Relaxed surfaces of PtSnS (Pca21)

Miller indices refer to the conventional cell with roughly a = 6.1 Å, b = 6.1 Å, c = 6.1 Å. A slab's termination, or an adsorbate's site, needn't be the most stable one. Unless it was free, the lattice is the bulk crystal's, which may come from another functional.

A (010) slab with CO added as an adsorbate (1 C, 1 O, 8 Pt, 8 S and 8 Sn atoms), relaxed in r2SCAN+rVV10 with the first 12 atoms held:
26
Lattice="6.1198 0 0 0 6.1419 0 0 0 25.0099" pbc="T T F"
S 5.25 0.786 5.933
S 2.19 2.285 5.933
Pt 3.061 0.153 6.657
Pt 0.001 2.918 6.657
Sn 3.736 3.803 7.235
Sn 0.676 5.41 7.235
Sn 3.848 0.744 9.055
Sn 0.788 2.327 9.055
Pt 3.127 3.159 9.765
Pt 0.067 6.054 9.765
S 5.421 3.818 10.418
S 2.361 5.395 10.418
S 5.407 0.735 12.06
S 2.334 2.311 12.067
Pt 3.083 0.06 12.712
Pt 0.054 3.003 12.71
Sn 3.822 3.808 13.398
Sn 0.719 5.431 13.544
Sn 3.704 0.741 15.206
Sn 0.697 2.414 15.212
Pt 3.086 3.237 15.819
Pt 0.002 6.113 16.026
S 5.274 3.834 16.552
S 2.301 5.37 16.632
C 5.721 0.608 17.815
O 5.508 0.937 18.88

A (010) slab (8 Pt, 8 S and 8 Sn atoms), relaxed in HSE06+D4 with the first 12 atoms held:
24
Lattice="6.1198 0 0 0 6.1419 0 0 0 25.0099" pbc="T T F"
S 5.25 0.786 5.933
S 2.19 2.285 5.933
Pt 3.061 0.153 6.657
Pt 0.001 2.918 6.657
Sn 3.736 3.803 7.235
Sn 0.676 5.41 7.235
Sn 3.848 0.744 9.055
Sn 0.788 2.327 9.055
Pt 3.127 3.159 9.765
Pt 0.067 6.054 9.765
S 5.421 3.818 10.418
S 2.361 5.395 10.418
S 5.427 0.746 12.059
S 2.367 2.325 12.059
Pt 3.13 0.095 12.671
Pt 0.07 2.976 12.671
Sn 3.861 3.826 13.386
Sn 0.801 5.387 13.386
Sn 3.714 0.743 15.187
Sn 0.654 2.328 15.187
Pt 3.029 3.223 15.762
Pt 6.089 5.99 15.762
S 5.215 3.862 16.431
S 2.155 5.351 16.431

A (010) slab with CO added as an adsorbate (1 C, 1 O, 8 Pt, 8 S and 8 Sn atoms), relaxed in HSE06+D4 with the first 12 atoms held:
26
Lattice="6.1198 0 0 0 6.1419 0 0 0 25.0099" pbc="T T F"
S 5.25 0.786 5.933
S 2.19 2.285 5.933
Pt 3.061 0.153 6.657
Pt 0.001 2.918 6.657
Sn 3.736 3.803 7.235
Sn 0.676 5.41 7.235
Sn 3.848 0.744 9.055
Sn 0.788 2.327 9.055
Pt 3.127 3.159 9.765
Pt 0.067 6.054 9.765
S 5.421 3.818 10.418
S 2.361 5.395 10.418
S 5.413 0.736 12.023
S 2.343 2.313 12.037
Pt 3.092 0.067 12.645
Pt 0.062 2.997 12.642
Sn 3.841 3.819 13.332
Sn 0.732 5.425 13.474
Sn 3.705 0.749 15.122
Sn 0.697 2.403 15.128
Pt 3.077 3.238 15.739
Pt 6.119 6.105 15.935
S 5.264 3.846 16.417
S 2.286 5.371 16.508
C 5.711 0.61 17.718
O 5.488 0.954 18.769
